Relaxed crystal structures

KSc3Zr2S6 (R-3m), relaxed in r2SCAN:
{"group": "R-3m", "cell": {"a": 3.644, "c": 61.032}, "sites": [["K", "3a", 0, 0, 0], ["Sc", "3b", 0, 0, 0.5], ["Sc", "6c", 0, 0, 0.3934], ["Zr", "6c", 0, 0, 0.4465], ["S", "6c", 0, 0, 0.7037], ["S", "6c", 0, 0, 0.0868], ["S", "6c", 0, 0, 0.8073]]}

KSc3Zr2S6 (R-3m), relaxed in r2SCAN:
{"group": "R-3m", "cell": {"a": 3.593, "c": 62.272}, "sites": [["K", "3a", 0, 0, 0], ["Sc", "3b", 0, 0, 0.5], ["Sc", "6c", 0, 0, 0.3927], ["Zr", "6c", 0, 0, 0.4466], ["S", "6c", 0, 0, 0.7031], ["S", "6c", 0, 0, 0.0864], ["S", "6c", 0, 0, 0.1404]]}

ScSiSe (P4/nmm), relaxed in r2SCAN:
{"group": "P4/nmm", "origin": 2, "cell": {"a": 3.6, "c": 8.718}, "sites": [["Si", "2a", 0.75, 0.25, 0], ["Sc", "2c", 0.25, 0.25, 0.2706], ["Se", "2c", 0.25, 0.25, 0.6271]]}

Sc4Co3Cd3 (P4/mmm), relaxed in r2SCAN:
{"group": "P4/mmm", "cell": {"a": 3.188, "c": 17.642}, "sites": [["Co", "1a", 0, 0, 0], ["Sc", "2h", 0.5, 0.5, 0.0881], ["Co", "2g", 0, 0, 0.1805], ["Sc", "2h", 0.5, 0.5, 0.2627], ["Cd", "2g", 0, 0, 0.385], ["Cd", "1d", 0.5, 0.5, 0.5]]}

ScCo (Pm-3m), relaxed in r2SCAN:
{"group": "Pm-3m", "cell": {"a": 3.138}, "sites": [["Co", "1a", 0, 0, 0], ["Sc", "1b", 0.5, 0.5, 0.5]]}

Li3Sc5Co4 (P4/mmm), relaxed in r2SCAN:
{"group": "P4/mmm", "cell": {"a": 3.146, "c": 21.542}, "sites": [["Sc", "1a", 0, 0, 0], ["Co", "2h", 0.5, 0.5, 0.0733], ["Sc", "2g", 0, 0, 0.1451], ["Co", "2h", 0.5, 0.5, 0.2217], ["Sc", "2g", 0, 0, 0.2886], ["Li", "2h", 0.5, 0.5, 0.4028], ["Li", "1b", 0, 0, 0.5]]}

NaLi2Sc5Co4 (P4/mmm), relaxed in r2SCAN:
{"group": "P4/mmm", "cell": {"a": 3.153, "c": 22.765}, "sites": [["Sc", "1a", 0, 0, 0], ["Co", "2h", 0.5, 0.5, 0.0692], ["Sc", "2g", 0, 0, 0.1371], ["Co", "2h", 0.5, 0.5, 0.2095], ["Sc", "2g", 0, 0, 0.2727], ["Li", "2h", 0.5, 0.5, 0.3828], ["Na", "1b", 0, 0, 0.5]]}

NaLi2Sc4W5Co2 (P4/mmm), relaxed in r2SCAN:
{"group": "P4/mmm", "cell": {"a": 3.169, "c": 26.418}, "sites": [["W", "1a", 0, 0, 0], ["W", "2h", 0.5, 0.5, 0.0606], ["W", "2g", 0, 0, 0.1175], ["Sc", "2h", 0.5, 0.5, 0.1881], ["Co", "2g", 0, 0, 0.2499], ["Sc", "2h", 0.5, 0.5, 0.3044], ["Li", "2g", 0, 0, 0.3992], ["Na", "1d", 0.5, 0.5, 0.5]]}

NaSc2Nb4Co (P4/nmm), relaxed in r2SCAN:
{"group": "P4/nmm", "origin": 2, "cell": {"a": 3.285, "c": 30.174}, "sites": [["Nb", "2c", 0.25, 0.25, 0.0263], ["Nb", "2c", 0.25, 0.25, 0.9171], ["Nb", "2c", 0.25, 0.25, 0.1381], ["Nb", "2c", 0.25, 0.25, 0.8124], ["Sc", "2c", 0.25, 0.25, 0.2549], ["Co", "2c", 0.25, 0.25, 0.6932], ["Sc", "2c", 0.25, 0.25, 0.3541], ["Na", "2c", 0.25, 0.25, 0.5508]]}

NaLi2Sc4Mo5Co2 (P4/mmm), relaxed in r2SCAN:
{"group": "P4/mmm", "cell": {"a": 3.16, "c": 26.373}, "sites": [["Mo", "1a", 0, 0, 0], ["Mo", "2h", 0.5, 0.5, 0.0604], ["Mo", "2g", 0, 0, 0.1166], ["Sc", "2h", 0.5, 0.5, 0.1874], ["Co", "2g", 0, 0, 0.2488], ["Sc", "2h", 0.5, 0.5, 0.3038], ["Li", "2g", 0, 0, 0.399], ["Na", "1d", 0.5, 0.5, 0.5]]}

NaLi2Sc4W3Mo2Co2 (P4/mmm), relaxed in r2SCAN:
{"group": "P4/mmm", "cell": {"a": 3.17, "c": 26.323}, "sites": [["W", "1a", 0, 0, 0], ["W", "2h", 0.5, 0.5, 0.0609], ["Mo", "2g", 0, 0, 0.1175], ["Sc", "2h", 0.5, 0.5, 0.1875], ["Co", "2g", 0, 0, 0.2491], ["Sc", "2h", 0.5, 0.5, 0.3039], ["Li", "2g", 0, 0, 0.3989], ["Na", "1d", 0.5, 0.5, 0.5]]}

NaLi2Sc4W3Mo2Co2 (P4/mmm), relaxed in PBEsol:
{"group": "P4/mmm", "cell": {"a": 3.135, "c": 26.043}, "sites": [["W", "1a", 0, 0, 0], ["W", "2h", 0.5, 0.5, 0.0616], ["Mo", "2g", 0, 0, 0.1189], ["Sc", "2h", 0.5, 0.5, 0.1882], ["Co", "2g", 0, 0, 0.2496], ["Sc", "2h", 0.5, 0.5, 0.3037], ["Li", "2g", 0, 0, 0.399], ["Na", "1d", 0.5, 0.5, 0.5]]}

NaLi2Sc5W10Mo2 (P4mm), relaxed in r2SCAN:
{"group": "P4mm", "cell": {"a": 3.183, "c": 38.145}, "sites": [["Na", "1a", 0, 0, 0.0026], ["Li", "1b", 0.5, 0.5, 0.0721], ["Sc", "1a", 0, 0, 0.1351], ["Sc", "1b", 0.5, 0.5, 0.1964], ["Mo", "1a", 0, 0, 0.2437], ["W", "1b", 0.5, 0.5, 0.2823], ["W", "1a", 0, 0, 0.3249], ["W", "1b", 0.5, 0.5, 0.3656], ["W", "1a", 0, 0, 0.4073], ["W", "1b", 0.5, 0.5, 0.4485], ["W", "1a", 0, 0, 0.4901], ["W", "1b", 0.5, 0.5, 0.5313], ["W", "1a", 0, 0, 0.573], ["W", "1b", 0.5, 0.5, 0.6137], ["W", "1a", 0, 0, 0.6563], ["Mo", "1b", 0.5, 0.5, 0.6951], ["Sc", "1a", 0, 0, 0.7415], ["Sc", "1b", 0.5, 0.5, 0.8096], ["Sc", "1a", 0, 0, 0.8694], ["Li", "1b", 0.5, 0.5, 0.9333]]}

NaLi2Sc6W9Mo4 (P4/mmm), relaxed in r2SCAN:
{"group": "P4/mmm", "cell": {"a": 3.18, "c": 42.259}, "sites": [["W", "1a", 0, 0, 0], ["W", "2h", 0.5, 0.5, 0.0375], ["W", "2g", 0, 0, 0.0746], ["W", "2h", 0.5, 0.5, 0.1124], ["W", "2g", 0, 0, 0.1491], ["Mo", "2h", 0.5, 0.5, 0.1873], ["Mo", "2g", 0, 0, 0.2222], ["Sc", "2h", 0.5, 0.5, 0.2644], ["Sc", "2g", 0, 0, 0.3259], ["Sc", "2h", 0.5, 0.5, 0.3798], ["Li", "2g", 0, 0, 0.4377], ["Na", "1d", 0.5, 0.5, 0.5]]}
